Relaxed structures from a DFT study of CHCC adsorbed on Si/Ti-terminated Ti5Si3(0001)

They can include metastable forms and reference structures, such as a clean host or a free molecule. Learned potentials proposed many of the starting structures, and made any amorphous part.

A slab (C3HSi36Ti54, net moment 1 μB), relaxed in rev-vdW-DF2 with the first 48 atoms held:
94
Lattice="12.894 0 0 -6.447 11.1665 0 0 0 22.5" pbc="T T F"
Si 6.447 0.807 6
Si 2.525 1.458 6
Si 10.369 1.458 6
Ti 0 1.858 6
Ti 4.838 2.793 6
Ti 8.056 2.793 6
Si 0 4.529 6
Si 3.922 5.18 6
Si 8.972 5.18 6
Ti 6.447 5.58 6
Ti -1.609 6.515 6
Ti 1.609 6.515 6
Si 6.447 8.251 6
Si -2.525 8.902 6
Si 2.525 8.902 6
Ti 0 9.303 6
Ti -4.838 10.237 6
Ti 4.838 10.237 6
Ti 4.298 0 7.276
Ti 8.596 0 7.276
Ti -2.149 3.722 7.276
Ti 2.149 3.722 7.276
Ti -4.298 7.444 7.276
Ti 4.298 7.444 7.276
Ti 1.609 0.929 8.552
Ti 11.285 0.929 8.552
Ti 6.447 1.864 8.552
Si 3.922 2.264 8.552
Si 8.972 2.264 8.552
Si 0 2.915 8.552
Ti 4.838 4.651 8.552
Ti 8.056 4.651 8.552
Ti 0 5.586 8.552
Si -2.525 5.987 8.552
Si 2.525 5.987 8.552
Si 6.447 6.637 8.552
Ti -1.609 8.373 8.552
Ti 1.609 8.373 8.552
Ti 6.447 9.308 8.552
Si -3.922 9.709 8.552
Si 3.922 9.709 8.552
Si 0 10.36 8.552
Ti 4.298 0 9.829
Ti 8.596 0 9.829
Ti -2.149 3.722 9.829
Ti 2.149 3.722 9.829
Ti -4.298 7.444 9.829
Ti 4.298 7.444 9.829
Ti 4.856 2.813 11.015
Si 6.449 0.777 11.1
Si 2.573 1.489 11.138
Si 10.359 1.47 11.09
Ti 0.019 1.834 11.082
Ti 8.063 2.795 11.086
Si -0.004 4.513 11.064
Si 3.879 5.201 11.119
Si 9.014 5.199 11.097
Ti 6.448 5.527 11.109
Ti -1.578 6.538 11.072
Ti 1.576 6.543 11.076
Si 6.455 8.217 11.093
Si -2.548 8.914 11.071
Si 2.548 8.924 11.08
Ti 0.001 9.275 11.079
Ti 4.87 10.246 11.085
Ti -4.857 10.265 11.082
Ti -2.11 3.726 12.526
Ti 2.075 3.76 12.539
Ti -4.28 7.47 12.54
Ti 4.28 7.484 12.517
Ti -2.146 11.104 12.536
Ti 2.165 11.163 12.521
Ti 6.444 9.329 13.447
Ti 1.549 0.902 13.469
Ti 11.288 0.927 13.453
Ti 6.391 2.006 13.477
Si 3.819 2.221 13.512
Ti 4.871 4.584 13.538
Ti 0.018 5.576 13.454
Ti -1.609 8.409 13.459
Ti 1.629 8.401 13.462
Ti 8.142 4.735 13.573
Si 6.419 6.635 13.637
Si 8.991 2.252 13.743
Si -0.013 2.869 13.73
Si -2.454 6.033 13.66
Si 2.505 6.019 13.664
Si -3.968 9.73 13.719
Si 3.957 9.737 13.701
Si 0.012 10.354 13.673
C 6.529 3.799 14.703
C 7.68 3.038 14.753
C 6.361 5.209 14.98
H 6.582 5.575 15.99

A slab (C3HSi36Ti54, net moment 0.9 μB), relaxed in rev-vdW-DF2 with the first 48 atoms held:
94
Lattice="12.894 0 0 -6.447 11.1665 0 0 0 22.5" pbc="T T F"
Si 6.447 0.807 6
Si 2.525 1.458 6
Si 10.369 1.458 6
Ti 0 1.858 6
Ti 4.838 2.793 6
Ti 8.056 2.793 6
Si 0 4.529 6
Si 3.922 5.18 6
Si 8.972 5.18 6
Ti 6.447 5.58 6
Ti -1.609 6.515 6
Ti 1.609 6.515 6
Si 6.447 8.251 6
Si -2.525 8.902 6
Si 2.525 8.902 6
Ti 0 9.303 6
Ti -4.838 10.237 6
Ti 4.838 10.237 6
Ti 4.298 0 7.276
Ti 8.596 0 7.276
Ti -2.149 3.722 7.276
Ti 2.149 3.722 7.276
Ti -4.298 7.444 7.276
Ti 4.298 7.444 7.276
Ti 1.609 0.929 8.552
Ti 11.285 0.929 8.552
Ti 6.447 1.864 8.552
Si 3.922 2.264 8.552
Si 8.972 2.264 8.552
Si 0 2.915 8.552
Ti 4.838 4.651 8.552
Ti 8.056 4.651 8.552
Ti 0 5.586 8.552
Si -2.525 5.987 8.552
Si 2.525 5.987 8.552
Si 6.447 6.637 8.552
Ti -1.609 8.373 8.552
Ti 1.609 8.373 8.552
Ti 6.447 9.308 8.552
Si -3.922 9.709 8.552
Si 3.922 9.709 8.552
Si 0 10.36 8.552
Ti 4.298 0 9.829
Ti 8.596 0 9.829
Ti -2.149 3.722 9.829
Ti 2.149 3.722 9.829
Ti -4.298 7.444 9.829
Ti 4.298 7.444 9.829
Ti 8.021 2.808 11.029
Ti 6.442 5.543 11.028
Si 2.526 1.459 11.085
Si 10.309 1.486 11.145
Ti -0.03 1.844 11.076
Ti 4.862 2.807 11.129
Si -0.008 4.517 11.056
Si 8.998 5.195 11.074
Ti -1.583 6.531 11.077
Ti 1.576 6.537 11.075
Si 6.442 8.186 11.145
Si -2.54 8.901 11.056
Si 2.551 8.918 11.078
Ti 0.002 9.264 11.076
Ti -4.865 10.219 11.076
Ti 4.883 10.264 11.105
Si 6.441 0.766 11.159
Si 3.883 5.196 11.16
Ti 2.037 3.74 12.507
Ti -2.097 3.756 12.533
Ti -4.241 7.472 12.532
Ti 4.243 7.466 12.548
Ti -2.188 11.06 12.507
Ti 2.139 11.108 12.548
Ti 1.442 0.832 13.372
Ti 11.271 0.921 13.511
Si 3.762 2.172 13.472
Si 9.007 2.239 13.487
Ti 8.109 4.682 13.473
Ti 0.007 5.562 13.463
Si 6.443 6.68 13.486
Ti -1.625 8.39 13.461
Ti 1.606 8.371 13.466
Ti 6.433 9.302 13.51
Ti 6.368 1.927 13.6
Ti 4.854 4.551 13.6
Si -2.471 6.017 13.684
Si 2.493 5.987 13.662
Si -3.978 9.724 13.75
Si 3.946 9.723 13.73
Si -0.015 10.33 13.665
Si -0.015 2.859 13.751
C 6.764 3.903 14.724
C 4.559 2.63 15.158
C 5.732 3.307 15.242
H 3.989 2.3 16.032
